Relaxed crystal structures

Ca2ScAlO5 (Cc), relaxed in r2SCAN:
{"group": "Ia", "cell": {"a": 14.397, "b": 5.694, "c": 5.615, "beta": 89.07}, "sites": [["Ca", "4a", 0.1121, 0.0258, 0], ["Ca", "4a", 0.3827, 0.0174, 0.0878], ["Sc", "4a", -0.0013, -0.0024, 0.5417], ["Al", "4a", 0.2508, 0.5692, 0.0825], ["O", "4a", 0.253, 0.6785, 0.3873], ["O", "4a", 0.0195, 0.7995, 0.2399], ["O", "4a", 0.9781, 0.2973, 0.3407], ["O", "4a", 0.146, 0.0836, 0.5705], ["O", "4a", 0.3511, 0.0895, 0.5107]]}

Mg2ScAlO5 (P63mc), relaxed in PBE:
{"group": "P6_3mc", "cell": {"a": 3.274, "c": 21.89}, "sites": [["Sc", "2a", 0, 0, 0], ["O", "2b", "1/3", "2/3", 0.0469], ["Al", "2b", "1/3", "2/3", 0.1321], ["O", "2a", 0, 0, 0.1331], ["O", "2b", "1/3", "2/3", 0.2182], ["Mg", "2a", 0, 0, 0.243], ["O", "2a", 0, 0, 0.3344], ["Mg", "2b", "1/3", "2/3", 0.3621], ["O", "2b", "1/3", "2/3", 0.4534]]}

Mg2ScO2(BO3) (Pm), relaxed in r2SCAN:
{"group": "Pm", "cell": {"a": 10.827, "b": 3.082, "c": 5.445, "beta": 94.71}, "sites": [["Mg", "1a", 0.992, 0, 0], ["Mg", "1a", 0.9959, 0, 0.4929], ["Sc", "1b", 0.223, 0.5, 0.7865], ["Mg", "1b", 0.7852, 0.5, 0.2199], ["Sc", "1a", 0.5144, 0, 0.0026], ["Mg", "1b", 0.5095, 0.5, 0.5016], ["B", "1a", 0.273, 0, 0.2965], ["B", "1a", 0.7416, 0, 0.7055], ["O", "1b", 0.9741, 0.5, 0.2435], ["O", "1b", 0.0361, 0.5, 0.7552], ["O", "1a", 0.2103, 0, 0.0624], ["O", "1a", 0.2072, 0, 0.5056], ["O", "1a", 0.3994, 0, 0.3205], ["O", "1b", 0.4106, 0.5, 0.8121], ["O", "1a", 0.7987, 0, 0.9408], ["O", "1a", 0.8044, 0, 0.497], ["O", "1a", 0.6114, 0, 0.6783], ["O", "1b", 0.5996, 0.5, 0.1904]]}

Be2ScAlO5 (Cc), relaxed in PBE:
{"group": "Cc", "cell": {"a": 9.692, "b": 5.051, "c": 7.278, "beta": 112.03}, "sites": [["Sc", "4a", 0.892, 0.4708, 0.034], ["Al", "4a", 0.0062, 0.0177, 0.3044], ["Be", "4a", 0.2342, 0.6774, 0.6307], ["Be", "4a", 0.1637, 0.3157, 0.7121], ["O", "4a", 0.0214, 0.8328, 0.048], ["O", "4a", 0.1016, 0.3491, 0.2108], ["O", "4a", 0.187, 0.8294, 0.4174], ["O", "4a", 0.3096, 0.3543, 0.6544], ["O", "4a", 0.3879, 0.8003, 0.7842]]}

Mg2ScO2(BO3) (P2/m), relaxed in r2SCAN:
{"group": "P2/m", "cell": {"a": 10.725, "b": 3.08, "c": 5.489, "beta": 94.55}, "sites": [["Mg", "1a", 0, 0, 0], ["Sc", "1c", 0, 0, 0.5], ["Mg", "2n", 0.2257, 0.5, 0.7952], ["Sc", "1d", 0.5, 0, 0], ["Mg", "1h", 0.5, 0.5, 0.5], ["B", "2m", 0.2618, 0, 0.2952], ["O", "2n", 0.0285, 0.5, 0.7547], ["O", "2m", 0.1979, 0, 0.0648], ["O", "2m", 0.1981, 0, 0.507], ["O", "2m", 0.3906, 0, 0.3185], ["O", "2n", 0.4069, 0.5, 0.8105]]}

Mg2ScO2(BO3) (Cm), relaxed in r2SCAN:
{"group": "Im", "cell": {"a": 21.408, "b": 3.092, "c": 5.492, "beta": 94.4}, "sites": [["Mg", "2a", 0, 0, 0], ["Sc", "2a", 0, 0, 0.499], ["Mg", "2a", 0.6111, 0, 0.298], ["Mg", "2a", 0.3871, 0, 0.6991], ["Sc", "2a", 0.2496, 0, 0.9761], ["Mg", "2a", 0.7511, 0, 0.0074], ["B", "2a", 0.1317, 0, 0.2933], ["B", "2a", 0.8694, 0, 0.709], ["O", "2a", 0.5139, 0, 0.2538], ["O", "2a", 0.4856, 0, 0.7458], ["O", "2a", 0.0983, 0, 0.0654], ["O", "2a", 0.902, 0, 0.936], ["O", "2a", 0.0998, 0, 0.5067], ["O", "2a", 0.9003, 0, 0.4951], ["O", "2a", 0.1963, 0, 0.3118], ["O", "2a", 0.8043, 0, 0.6902], ["O", "2a", 0.7011, 0, 0.3238], ["O", "2a", 0.2974, 0, 0.6782]]}
